Relaxed point defects in Hf3ZrO8 (P1)

Each is one defect in a periodic cell, named by the atoms that it adds and removes. Nearby atoms may have rearranged, and its site needn't be the most stable one. Unless it was free, the lattice is the bulk crystal's, which may come from another functional.

Cr in place of one Hf atom (CrHf47O128Zr16, charge -1, atomic moments summing to 2.7 μB), relaxed in r2SCAN:
192
Lattice="10.0538 10.1398 -0.0004 -10.1103 10.1361 0.0004 10.0798 -0.0146 10.5119" pbc="T T T"
Hf -0.027 5.037 0.038
Hf -5.047 5.07 0.009
Hf 5.016 5.076 0.002
Hf 5.021 10.137 0.001
Hf -0.043 15.215 0.003
O 1.008 3.23 0.548
O -4.037 8.337 0.545
O 6.031 8.336 0.547
O 1.002 8.362 0.544
O 6.025 13.413 0.545
O 0.969 18.464 0.54
O -4.056 13.416 0.556
O 0.987 13.416 0.554
O 3.663 6.344 1.023
O -1.373 6.356 1.027
O -6.422 11.41 1.022
O -1.387 11.426 1.03
O 3.653 11.412 1.023
O 8.749 11.43 1.015
O -1.407 16.494 1.031
O 3.637 16.483 1.025
O -1.351 3.8 1.248
O 3.682 3.796 1.231
O -6.4 8.858 1.235
O -1.375 8.882 1.23
O 3.672 8.869 1.243
O 8.707 8.885 1.227
O -1.387 13.947 1.248
O 3.653 13.937 1.236
O 1.004 0.669 1.746
O 0.964 5.829 1.749
O -4.087 10.874 1.75
O 6.012 10.882 1.747
O -4.071 5.788 1.761
O 6.002 5.799 1.758
O 0.95 10.876 1.755
O 0.929 15.937 1.763
Cr 0.088 2.349 2.092
Hf -5.046 7.584 2.284
Hf -0.03 7.62 2.276
Hf 5.018 7.599 2.291
Hf -5.082 12.675 2.281
Hf -0.036 12.682 2.283
Hf 5.007 12.674 2.279
Hf -0.052 17.754 2.276
Zr -2.333 5.034 2.629
Zr 2.606 5.017 2.619
Zr -7.407 10.125 2.62
Zr 2.654 10.141 2.616
Zr -2.387 10.154 2.621
Zr 7.741 10.199 2.62
Zr -2.406 15.221 2.623
Zr 2.638 15.213 2.619
O 1.613 3.195 3.144
O -3.376 8.322 3.17
O 1.658 8.31 3.173
O 6.712 8.31 3.165
O -3.398 13.376 3.177
O 1.65 13.369 3.175
O 6.662 13.364 3.177
O 1.646 18.419 3.164
O 9.111 11.487 3.638
O 4.066 1.266 3.664
O 4.024 6.325 3.663
O -0.996 6.382 3.665
O 9.082 6.36 3.672
O -1.012 11.427 3.674
O 4.034 11.409 3.668
O 4.003 16.48 3.668
O 4.025 3.78 3.874
O -1.004 8.888 3.875
O 4.041 8.861 3.878
O 9.089 8.894 3.864
O -1.02 13.946 3.881
O 4.018 13.937 3.882
O 4.019 18.996 3.884
O 8.911 14.057 4.022
O 1.658 5.785 4.402
O 6.702 5.8 4.398
O 6.717 10.848 4.39
O 11.765 10.824 4.402
O -3.387 10.868 4.401
O 1.657 10.863 4.397
O 1.639 15.924 4.402
O 6.654 15.975 4.393
Hf 2.628 2.523 4.87
Hf -2.377 7.607 4.905
Hf 2.665 7.593 4.9
Hf 7.708 7.62 4.897
Hf -2.389 12.679 4.914
Hf 2.657 12.675 4.916
Hf 7.71 12.688 4.91
Hf 2.635 17.742 4.914
Hf 5.006 5.061 5.244
Hf 5.021 10.134 5.245
Hf 10.048 10.166 5.231
Hf 5.031 0.005 5.257
Hf 10.061 5.074 5.256
Hf -0.03 10.137 5.255
Hf 5.002 15.209 5.25
Hf 10.018 15.207 5.263
O 6.049 3.275 5.803
O 0.998 8.338 5.804
O 6.038 8.339 5.803
O 11.072 8.341 5.796
O 0.981 13.409 5.805
O 6.029 13.424 5.813
O 11.051 13.408 5.812
O 6.012 18.489 5.813
O 3.663 6.348 6.279
O 8.699 6.352 6.278
O -1.39 11.418 6.282
O 3.657 11.413 6.277
O 8.693 11.421 6.28
O 13.725 11.424 6.276
O 3.636 16.484 6.282
O 8.667 16.489 6.288
O 3.676 3.802 6.488
O 8.722 3.802 6.491
O -1.371 8.872 6.492
O 3.672 8.865 6.488
O 8.707 8.876 6.477
O 13.748 8.871 6.493
O 3.647 13.936 6.496
O 8.704 13.934 6.563
O 6.016 0.734 7.014
O 0.964 5.804 7.03
O 5.998 5.791 7.006
O 11.041 5.799 7.011
O 0.953 10.869 7.01
O 5.994 10.868 7.004
O 11.03 10.865 7.006
O 5.97 15.937 7.019
Hf 5.024 2.54 7.534
Hf -0.024 7.601 7.537
Hf 5.021 7.598 7.533
Hf 10.055 7.607 7.531
Hf -0.039 12.674 7.539
Hf 5.005 12.676 7.532
Hf 4.987 17.743 7.538
Hf 10.047 12.671 7.552
Zr 2.667 5.067 7.87
Zr 7.703 5.068 7.875
Zr -2.392 10.141 7.876
Zr 2.659 10.135 7.867
Zr 7.696 10.14 7.866
Zr 12.733 10.142 7.868
Zr 2.631 15.207 7.881
Zr 7.674 15.209 7.883
O 6.72 3.223 8.433
O 1.666 8.294 8.427
O 6.71 8.294 8.422
O 11.747 8.288 8.424
O 1.651 13.358 8.43
O 6.685 13.363 8.441
O 11.735 13.369 8.435
O 6.675 18.436 8.432
O 9.103 1.269 8.92
O 4.042 6.337 8.925
O 9.08 6.337 8.924
O 14.12 6.339 8.925
O 4.035 11.403 8.921
O 9.066 11.407 8.93
O 14.113 11.408 8.926
O 9.054 16.477 8.934
O 9.095 3.792 9.134
O 4.043 8.858 9.128
O 9.082 8.863 9.126
O 14.117 8.861 9.137
O 4.025 13.928 9.132
O 14.109 13.932 9.135
O 9.052 18.996 9.126
O 9.062 13.929 9.162
O 1.667 10.842 9.646
O 11.734 10.861 9.649
O 6.709 5.785 9.651
O 11.746 5.765 9.665
O 6.698 10.849 9.653
O 16.795 10.85 9.666
O 6.678 15.926 9.664
O 11.727 15.92 9.663
Hf 7.746 2.54 10.191
Hf 2.676 7.59 10.165
Hf 7.718 7.591 10.164
Hf 12.747 7.586 10.173
Hf 2.659 12.656 10.17
Hf 7.691 12.666 10.174
Hf 12.741 12.669 10.168
Hf 7.678 17.74 10.172
Hf -0.02 10.114 10.492
Hf 5.015 10.118 10.507
Hf 10.05 10.132 10.507

Cr in place of one Hf atom (CrHf47O128Zr16, charge +1, atomic moments summing to 0.9 μB), loosely relaxed in r2SCAN:
192
Lattice="10.0538 10.1398 -0.0004 -10.1103 10.1361 0.0004 10.0798 -0.0146 10.5119" pbc="T T T"
Hf -5.052 5.078 0.012
Hf -0.025 5.056 0.006
Hf -0.054 15.21 0.005
O 0.953 3.117 0.523
O -4.036 8.337 0.547
O 0.994 8.341 0.543
O 6.035 8.345 0.543
O -4.103 13.414 0.55
O 0.984 13.421 0.557
O 6.078 13.452 0.564
O 0.988 18.516 0.562
O -1.389 6.287 1.02
O 3.657 6.354 1.042
O -6.438 11.397 1.02
O -1.393 11.408 1.017
O 3.649 11.416 1.021
O 8.752 11.425 0.982
O -1.416 16.495 1.035
O 3.632 16.485 1.025
O 3.585 3.783 1.243
O -1.379 8.846 1.228
O -6.399 8.856 1.242
O 3.675 8.873 1.235
O 8.71 8.89 1.216
O 3.661 13.938 1.238
O -1.411 13.938 1.259
O -1.188 3.702 1.388
O 0.965 0.781 1.727
O 0.974 5.784 1.738
O -4.096 10.891 1.748
O 6.019 10.897 1.724
O -4.077 5.797 1.76
O 5.985 5.8 1.756
O 0.943 10.866 1.751
O 0.924 15.955 1.759
Cr 0.132 2.427 2.029
Hf -5.047 7.578 2.288
Hf -0.026 7.601 2.279
Hf 5.054 7.636 2.286
Hf -5.1 12.664 2.27
Hf -0.044 12.677 2.278
Hf 5.001 12.678 2.281
Hf -0.063 17.757 2.276
Zr 2.702 5.18 2.588
Zr -7.411 10.11 2.619
Zr -2.389 10.147 2.609
Zr 2.65 10.139 2.61
Zr 7.748 10.219 2.604
Zr -2.419 15.226 2.632
Zr 2.625 15.213 2.618
Zr -2.357 5.025 2.667
O 1.244 3.069 3.069
O -3.387 8.336 3.176
O 1.673 8.275 3.16
O 6.725 8.324 3.165
O -3.467 13.408 3.197
O 1.635 13.373 3.178
O 6.649 13.374 3.186
O 1.625 18.455 3.172
O 9.112 11.552 3.556
O 4.042 1.277 3.667
O -0.998 6.383 3.665
O 4.062 6.352 3.668
O 9.072 6.372 3.676
O -1.028 11.43 3.664
O 4.036 11.41 3.662
O 3.987 16.486 3.67
O 3.842 3.786 3.866
O -0.998 8.887 3.86
O 4.038 8.866 3.875
O 9.088 8.921 3.858
O -1.046 13.948 3.887
O 4.007 13.939 3.885
O 3.998 19.011 3.876
O 8.859 14.095 4.081
O 1.666 5.766 4.363
O 6.691 5.811 4.403
O 6.727 10.849 4.379
O 11.756 10.847 4.384
O -3.392 10.868 4.389
O 1.655 10.856 4.386
O 1.622 15.936 4.4
O 6.642 15.988 4.381
Hf -2.372 7.612 4.897
Hf 2.667 7.603 4.914
Hf 7.712 7.628 4.9
Hf -2.403 12.676 4.909
Hf 2.651 12.671 4.913
Hf 7.704 12.684 4.917
Hf 2.626 17.74 4.916
Hf 2.674 2.464 4.998
Hf 5.012 5.044 5.248
Hf -0.036 10.137 5.241
Hf 5.028 10.132 5.237
Hf 10.056 10.158 5.231
Hf 10.053 5.072 5.259
Hf -5.056 10.116 5.254
Hf 4.991 15.21 5.251
Hf 10.019 15.223 5.271
O 6.017 3.26 5.791
O 0.998 8.337 5.8
O 6.042 8.342 5.806
O 11.072 8.356 5.805
O 0.977 13.41 5.809
O 6.036 13.437 5.818
O 11.063 13.41 5.76
O 6.013 18.49 5.812
O 3.662 6.328 6.268
O 8.692 6.352 6.288
O -1.397 11.414 6.266
O 3.661 11.406 6.27
O 8.713 11.417 6.257
O 13.735 11.408 6.287
O 3.628 16.482 6.283
O 8.659 16.488 6.286
O 3.676 3.78 6.511
O 8.715 3.795 6.507
O -1.368 8.868 6.478
O 3.672 8.853 6.482
O 8.707 8.876 6.476
O 13.748 8.866 6.492
O 3.639 13.93 6.497
O 8.727 13.932 6.59
O 6.013 0.731 7.008
O 0.97 5.81 7.02
O 5.985 5.772 6.999
O 11.038 5.799 7.013
O 0.954 10.87 6.996
O 6.003 10.88 6.991
O 11.057 10.886 6.986
O 5.965 15.935 7.017
Hf -0.03 7.593 7.535
Hf 5.02 7.59 7.529
Hf 10.047 7.603 7.529
Hf -0.041 12.658 7.526
Hf 5.01 12.678 7.52
Hf 4.985 17.733 7.538
Hf 5.033 2.532 7.558
Hf 10.044 12.665 7.562
Zr -2.398 10.124 7.848
Zr 2.662 5.07 7.882
Zr 7.697 5.069 7.877
Zr 2.654 10.119 7.85
Zr 7.69 10.13 7.863
Zr 12.727 10.121 7.883
Zr 2.627 15.204 7.873
Zr 7.674 15.199 7.88
O 6.721 3.216 8.42
O 1.657 8.292 8.429
O 6.707 8.284 8.422
O 11.742 8.282 8.43
O 6.677 13.363 8.447
O 11.731 13.374 8.427
O 6.672 18.431 8.427
O 1.625 13.366 8.455
O 9.097 1.251 8.894
O 4.036 6.337 8.924
O 9.092 6.324 8.933
O 14.108 6.334 8.934
O 4.026 11.404 8.917
O 9.056 11.403 8.915
O 14.105 11.399 8.926
O 9.047 16.47 8.933
O 4.04 8.856 9.126
O 9.078 8.853 9.121
O 14.113 8.854 9.136
O 4.026 13.924 9.127
O 14.112 13.926 9.147
O 9.049 18.987 9.114
O 9.065 3.78 9.179
O 9.051 13.918 9.181
O 6.699 5.792 9.637
O 1.667 10.83 9.633
O 6.689 10.843 9.647
O 11.722 10.856 9.646
O 16.783 10.853 9.644
O 11.748 5.751 9.677
O 6.665 15.925 9.664
O 11.715 15.928 9.662
Hf 2.695 12.622 10.12
Hf 7.712 2.493 10.162
Hf 2.672 7.592 10.167
Hf 7.713 7.583 10.164
Hf 12.74 7.595 10.166
Hf 7.676 12.661 10.177
Hf 12.733 12.666 10.171
Hf 7.676 17.735 10.165
Hf 15.104 5.065 10.501
Hf -0.034 10.104 10.454
Hf 5.021 10.101 10.508
Hf 10.044 10.118 10.505
Hf 15.086 10.125 10.508

Cr in place of one Hf atom (CrHf23O64Zr8, charge +1, atomic moments summing to 0.9 μB), loosely relaxed in HSE06:
96
Lattice="-0.0023 -0.0165 10.5124 10.0809 -0.0064 5.2557 -0.0294 10.1297 5.2562" pbc="T T T"
O 0.987 0.789 1.724
Cr 0.141 2.417 2.02
O 1.183 3.058 3.057
O 4.055 1.268 3.659
O 1.717 0.717 4.372
O 6.733 0.721 4.363
O 1.665 5.777 4.364
Hf 2.701 2.442 5.021
Hf 0.032 0.001 5.223
Hf 5.034 5.041 5.276
O 1.04 3.285 5.777
O 6.089 3.299 5.83
O 1.031 8.374 5.826
O 8.789 1.27 6.222
O 3.723 1.243 6.284
O 3.679 6.312 6.272
O 3.705 3.761 6.538
O 8.915 3.693 6.696
O 1.044 0.756 6.968
O 6.081 0.762 6.973
O 0.996 5.835 7.027
O 6.013 5.777 7.008
Hf 0.014 2.5 7.549
Hf 5.054 7.553 7.545
Hf 5.063 2.518 7.56
Zr 7.794 0.065 7.862
Zr 7.743 5.015 7.938
Zr 2.665 5.054 7.894
Zr 2.689 10.092 7.877
O 1.66 8.311 8.443
O 6.702 8.334 8.434
O 6.684 3.246 8.459
O 1.653 3.253 8.467
O 9.128 1.407 8.797
O 4.056 1.25 8.913
O 4.013 6.33 8.925
O 9.085 6.375 8.924
O 4.029 8.856 9.144
O 4.048 3.779 9.161
O 8.861 3.966 9.392
O 1.689 0.7 9.614
O 6.749 0.716 9.621
O 6.662 5.856 9.63
O 1.661 5.766 9.68
Hf 2.73 2.47 10.137
Hf 7.724 2.528 10.188
Hf 2.666 7.583 10.169
Hf 7.727 7.598 10.157
Hf 5.043 5.058 10.51
Hf 5.049 10.089 10.51
Hf 10.06 5.074 10.552
O 0.954 3.092 11.044
O 6.039 3.296 11.088
O 6.063 8.34 11.07
O 1.022 8.352 11.07
O 3.7 1.229 11.523
O 8.768 1.249 11.487
O 3.68 6.33 11.553
O 8.703 6.344 11.555
O 8.732 8.872 11.735
O 3.592 3.759 11.782
O 3.708 8.842 11.767
O 8.767 3.774 11.9
O 6.055 0.765 12.239
O 0.998 5.778 12.257
O 6.014 5.793 12.269
Hf 5.013 2.51 12.782
Hf -0.016 7.572 12.787
Hf 5.081 7.603 12.808
Hf 10.053 7.596 12.798
Zr 2.725 5.17 13.111
Zr 2.661 10.075 13.13
Zr 7.696 5.049 13.171
O 6.625 3.264 13.738
O 1.671 8.268 13.692
O 6.733 8.323 13.699
O 9.08 1.253 14.126
O 4.063 6.335 14.182
O 9.087 6.333 14.199
O 3.822 3.767 14.404
O 4.039 8.838 14.413
O 9.095 8.895 14.374
O 9.019 3.778 14.509
O 6.684 5.816 14.912
Hf 7.697 2.466 15.427
Hf 2.677 7.569 15.443
Hf 7.727 7.588 15.416
Hf -0.025 10.092 15.719
Hf 10.061 5.023 15.8
Hf 5.055 10.086 15.764
O 6.075 8.338 16.34
O 8.707 6.266 16.797
O 3.706 8.817 17.027
O 8.733 8.825 16.989
Zr 7.699 10.097 18.346
O 9.085 8.851 19.62

Cr in place of one Hf atom (CrHf23O64Zr8, atomic moments summing to 1.8 μB), loosely relaxed in HSE06:
96
Lattice="-0.0023 -0.0165 10.5124 10.0809 -0.0064 5.2557 -0.0294 10.1297 5.2562" pbc="T T T"
O 0.999 0.81 1.725
Cr 0.137 2.424 2.113
O 1.457 3.163 3.104
O 4.053 1.255 3.645
O 1.707 0.693 4.377
O 6.73 0.731 4.38
O 1.656 5.776 4.378
Hf 2.642 2.481 4.92
Hf 0.011 0.008 5.23
Hf 5.022 5.043 5.266
O 1.023 3.281 5.815
O 6.096 3.304 5.83
O 1.027 8.374 5.824
O 3.694 1.262 6.258
O 8.791 1.269 6.262
O 3.677 6.324 6.269
O 3.695 3.778 6.516
O 8.893 3.691 6.662
O 1.015 0.746 6.984
O 6.065 0.753 6.981
O 0.99 5.827 7.021
O 6.014 5.781 7.01
Hf 5.039 2.518 7.539
Hf 5.043 7.56 7.539
Hf 0.006 2.512 7.558
Zr 7.781 0.052 7.875
Zr 7.738 5.01 7.92
Zr 2.663 5.052 7.884
Zr 2.678 10.102 7.873
O 6.683 3.229 8.45
O 1.657 8.309 8.434
O 6.695 8.332 8.434
O 1.661 3.25 8.461
O 4.059 1.244 8.905
O 9.152 1.367 8.859
O 4.015 6.327 8.916
O 9.075 6.368 8.917
O 4.024 8.851 9.144
O 4.043 3.778 9.154
O 8.904 3.927 9.336
O 1.681 0.72 9.625
O 6.752 0.709 9.63
O 6.672 5.838 9.631
O 1.657 5.777 9.665
Hf 2.709 2.495 10.164
Hf 7.735 2.526 10.179
Hf 2.663 7.578 10.171
Hf 7.712 7.591 10.159
Hf 5.036 5.049 10.515
Hf 10.055 5.057 10.539
Hf 5.026 10.104 10.512
Hf 0.005 5.009 10.562
O 1.044 3.224 11.084
O 6.068 3.287 11.086
O 6.045 8.334 11.066
O 1.01 8.351 11.064
O 3.704 1.235 11.52
O 8.747 1.255 11.52
O 3.671 6.315 11.539
O 8.706 6.338 11.543
O 8.727 8.868 11.747
O 3.681 3.766 11.773
O 3.691 8.844 11.767
O 8.758 3.779 11.872
O 6.051 0.741 12.241
O 0.994 5.821 12.259
O 6.021 5.793 12.264
Hf 5.037 2.506 12.791
Hf 5.046 7.579 12.803
Hf 10.054 7.588 12.797
Zr 2.654 5.049 13.114
Zr 2.655 10.097 13.125
Zr 7.7 5.045 13.164
O 6.671 3.244 13.731
O 1.649 8.296 13.696
O 6.714 8.314 13.692
O 9.085 1.255 14.16
O 4.021 6.304 14.162
O 9.071 6.333 14.182
O 3.932 3.755 14.405
O 4.029 8.83 14.404
O 9.081 8.882 14.38
O 9.047 3.778 14.487
O 6.679 5.806 14.902
Hf 7.724 2.481 15.45
Hf 2.669 7.559 15.421
Hf 7.719 7.578 15.412
Hf -0.026 10.098 15.739
Hf 5.04 10.087 15.758
O 6.058 8.324 16.327
O 8.702 6.266 16.792
O 3.697 8.827 17.019
O 8.716 8.832 16.993
Hf 10.054 7.576 18.041
Zr 7.698 10.106 18.371
O 9.07 8.854 19.636

Cr in place of one Hf atom (CrHf23O64Zr8, charge -1, atomic moments summing to 2.7 μB), loosely relaxed in HSE06:
96
Lattice="-0.0023 -0.0165 10.5124 10.0809 -0.0064 5.2557 -0.0294 10.1297 5.2562" pbc="T T T"
O 1.031 0.68 1.741
Cr 0.098 2.342 2.091
O 1.61 3.204 3.156
O 4.068 1.253 3.653
O 1.709 0.693 4.392
O 6.739 0.736 4.4
O 1.655 5.787 4.396
Hf 2.635 2.511 4.872
Hf 0.002 0.019 5.235
Hf 5.023 5.048 5.262
O 1.013 3.275 5.821
O 6.062 3.284 5.815
O 1.01 8.32 5.802
O 3.692 1.263 6.266
O 8.802 1.275 6.27
O 3.676 6.331 6.271
O 3.685 3.793 6.51
O 8.75 3.787 6.544
O 1.001 0.738 6.998
O 6.063 0.752 6.993
O 0.975 5.806 7.03
O 6.016 5.789 7.01
Hf 5.027 2.523 7.53
Hf -0.02 7.593 7.538
Hf 5.04 7.564 7.542
Hf 0.002 2.523 7.556
Zr 7.772 0.041 7.879
Zr 7.742 5.017 7.892
Zr 2.657 5.051 7.887
Zr 2.682 10.1 7.882
O 1.677 3.233 8.448
O 6.675 3.232 8.446
O 1.67 8.279 8.431
O 6.696 8.338 8.433
O 4.059 1.25 8.911
O 9.131 1.334 8.884
O 4.014 6.323 8.909
O 9.074 6.37 8.912
O 4.04 3.781 9.152
O 4.034 8.84 9.158
O 8.91 3.923 9.309
O 1.69 0.716 9.634
O 6.743 0.705 9.639
O 6.666 5.849 9.638
O 1.658 5.763 9.672
Hf 2.696 2.507 10.177
Hf 7.735 2.529 10.167
Hf 2.661 7.567 10.176
Hf 7.708 7.593 10.159
Hf 5.033 5.05 10.514
Hf 10.05 5.051 10.528
Hf 5.027 10.116 10.519
O 1.024 3.217 11.078
O 6.074 3.286 11.087
O 6.047 8.337 11.073
O 1.006 8.352 11.059
O 3.71 1.246 11.526
O 8.74 1.272 11.532
O 3.685 6.32 11.525
O 8.705 6.337 11.539
O 3.694 3.768 11.763
O 8.75 3.786 11.847
O 3.687 8.845 11.771
O 8.724 8.864 11.752
O 6.05 0.738 12.252
O 0.985 5.822 12.265
O 6.023 5.79 12.269
Hf 5.044 2.515 12.799
Hf 5.03 7.569 12.804
Zr 7.73 -0.005 13.136
Zr 2.611 4.981 13.14
Zr 2.658 10.111 13.122
Zr 7.707 5.049 13.155
O 6.704 3.236 13.722
O 1.653 8.306 13.69
O 6.709 8.309 13.69
O 9.094 1.263 14.176
O 4.013 6.299 14.163
O 9.069 6.335 14.181
O 4.015 3.758 14.404
O 9.079 3.783 14.439
O 4.034 8.834 14.402
O 9.083 8.873 14.386
O 6.691 5.8 14.908
Hf 2.674 7.555 15.409
Hf 7.717 7.587 15.413
Hf 7.745 2.522 15.467
Hf 10.06 5.004 15.828
Hf -0.006 10.089 15.758
Hf 5.032 10.094 15.763
O 6.053 8.323 16.326
O 8.715 6.329 16.792
O 3.695 8.83 17.02
O 8.715 8.862 16.999
Hf 10.051 7.591 18.038
O 9.072 8.856 19.64

Cr in place of one Hf atom (CrHf23O64Zr8, charge -2, atomic moments summing to 3.5 μB), loosely relaxed in HSE06:
96
Lattice="-0.0023 -0.0165 10.5124 10.0809 -0.0064 5.2557 -0.0294 10.1297 5.2562" pbc="T T T"
O 1.025 0.386 1.723
Cr 0.136 2.402 2.213
O 1.704 3.243 3.204
O 4.079 1.274 3.678
O 1.711 0.703 4.395
O 6.733 0.716 4.397
O 1.668 5.776 4.39
Hf 2.668 2.528 4.883
Hf 5.049 -0.006 5.265
Hf 5.034 5.045 5.255
Hf -0.023 10.114 5.265
O 0.952 8.206 5.733
O 6.006 3.234 5.784
O 1.003 3.269 5.809
O 3.683 1.258 6.289
O 8.762 1.276 6.284
O 3.676 6.327 6.263
O 3.675 3.796 6.504
O 0.987 0.736 7.004
O 6.049 0.735 7.004
O 0.96 5.779 7.03
O 6.016 5.787 7.001
Hf -0.009 2.539 7.546
Hf 5.023 2.517 7.525
Hf -0.011 7.604 7.512
Hf 5.033 7.569 7.527
Zr 2.682 -0.006 7.875
Zr 7.79 0.059 7.877
Zr 7.746 5.031 7.869
Zr 2.654 5.056 7.885
Zr 2.678 10.085 7.892
O 1.69 3.223 8.429
O 6.684 3.232 8.427
O 1.696 8.221 8.416
O 6.699 8.324 8.415
O 4.054 1.256 8.922
O 4.025 6.324 8.9
O 9.083 6.376 8.905
O 9.115 1.305 8.967
O 4.04 3.789 9.15
O 4.041 8.837 9.155
O 8.929 3.92 9.262
O 1.675 0.734 9.641
O 6.724 0.717 9.638
O 6.673 5.844 9.632
O 1.665 5.765 9.659
Hf 7.708 7.598 10.148
Hf 2.674 2.528 10.182
Hf 7.738 2.535 10.162
Hf 2.66 7.564 10.174
Hf 10.069 0.034 10.493
Hf 5.037 5.052 10.508
Hf 10.051 5.063 10.514
O 1.005 8.361 11.044
O 1.039 3.295 11.074
O 6.068 3.283 11.077
O 6.036 8.33 11.055
O 3.684 1.257 11.539
O 3.693 6.325 11.51
O 8.697 6.335 11.529
O 8.719 1.29 11.56
O 8.694 8.857 11.735
O 3.708 3.779 11.762
O 8.738 3.797 11.8
O 3.683 8.85 11.769
O 6.028 0.73 12.256
O 0.981 5.837 12.261
O 6.026 5.793 12.265
Hf 5.041 2.519 12.802
Hf 5.031 7.578 12.793
Zr 7.724 0.01 13.14
Zr 2.618 4.991 13.136
Zr 7.719 5.058 13.138
O 6.72 3.238 13.704
O 1.663 8.31 13.672
O 6.708 8.313 13.677
O 9.085 1.277 14.184
O 4.016 6.315 14.154
O 9.064 6.347 14.166
O 4.059 3.778 14.394
O 9.12 3.788 14.369
O 4.036 8.846 14.393
O 9.094 8.874 14.368
O 6.697 5.804 14.901
Hf 2.671 7.553 15.397
Hf 7.72 7.605 15.396
Hf 7.758 2.539 15.452
Hf 10.047 5.02 15.812
Hf 5.014 10.111 15.762
O 6.047 8.327 16.312
O 8.732 6.387 16.791
O 8.562 3.885 16.869
O 3.682 8.824 17.003
O 8.709 8.892 16.985
Hf 10.049 7.614 18.022
O 9.063 8.862 19.621

Cr in place of one Hf atom (CrHf23O64Zr8, charge -3, atomic moments summing to 4.2 μB), loosely relaxed in HSE06:
96
Lattice="-0.0023 -0.0165 10.5124 10.0809 -0.0064 5.2557 -0.0294 10.1297 5.2562" pbc="T T T"
O 1.004 0.37 1.739
Cr 0.137 2.41 2.215
O 1.714 3.233 3.201
O 4.081 1.277 3.677
O 1.724 0.696 4.4
O 6.736 0.718 4.391
O 1.672 5.759 4.395
Hf 2.669 2.528 4.894
Hf 5.028 5.044 5.259
Hf -0.029 10.115 5.264
O 0.948 8.203 5.738
O 6.005 3.244 5.789
O 0.994 3.265 5.8
O 3.734 1.276 6.263
O 8.76 1.278 6.282
O 3.678 6.336 6.263
O 3.653 3.803 6.501
O 0.945 0.741 6.987
O 6.061 0.726 7.005
O 0.951 5.791 7.024
O 6.013 5.782 7.009
Hf -0.006 2.53 7.544
Hf 4.998 2.514 7.532
Hf -0.009 7.613 7.515
Hf 5.03 7.576 7.521
Zr 2.713 0.032 7.891
Zr 7.792 0.058 7.88
Zr 7.743 5.024 7.868
Zr 2.642 5.08 7.893
Zr 2.675 10.099 7.884
O 6.682 3.219 8.423
O 1.63 3.312 8.445
O 1.707 8.222 8.412
O 6.701 8.318 8.411
O 4.036 6.33 8.911
O 9.08 6.373 8.904
O 4.192 1.236 9.008
O 9.132 1.309 8.97
O 4.026 3.79 9.129
O 4.056 8.85 9.12
O 8.93 3.916 9.262
O 6.676 5.83 9.637
O 6.77 0.679 9.657
O 1.658 0.76 9.675
O 1.666 5.796 9.672
Hf 2.659 2.507 10.141
Hf 7.71 7.594 10.145
Hf 7.733 2.528 10.154
Hf 2.672 7.592 10.175
Hf 5.042 -0.016 10.507
Hf 10.074 0.042 10.505
Hf 5.029 5.049 10.504
Hf 10.049 5.06 10.515
Hf 5.028 10.12 10.514
O 6.045 8.319 11.05
O 1.002 8.356 11.043
O 1.053 3.308 11.081
O 6.065 3.273 11.068
O 3.689 6.328 11.51
O 8.692 6.334 11.53
O 3.664 1.26 11.561
O 8.69 1.293 11.564
O 3.698 8.853 11.72
O 8.689 8.852 11.731
O 3.717 3.786 11.759
O 8.739 3.798 11.804
O 6.02 0.726 12.26
O 0.973 5.829 12.268
O 6.017 5.784 12.264
Hf 5.03 2.52 12.8
Hf -0.025 7.625 12.769
Hf 5.02 7.587 12.785
Zr 7.727 0.014 13.135
Zr 2.612 4.983 13.127
Zr 7.713 5.057 13.138
O 6.712 3.237 13.701
O 1.637 8.29 13.7
O 6.715 8.296 13.667
O 4.014 6.304 14.146
O 9.081 1.279 14.186
O 9.067 6.34 14.163
O 4.061 3.775 14.397
O 9.095 3.788 14.381
O 4.056 8.821 14.382
O 9.101 8.866 14.364
O 6.694 5.796 14.905
Hf 2.658 7.554 15.378
Hf 7.723 7.603 15.393
Hf 7.75 2.54 15.457
Hf 10.058 5.014 15.804
O 6.05 8.305 16.313
O 8.731 6.38 16.783
O 8.572 3.875 16.88
O 3.676 8.83 16.987
O 8.705 8.891 16.977
O 9.06 8.864 19.621
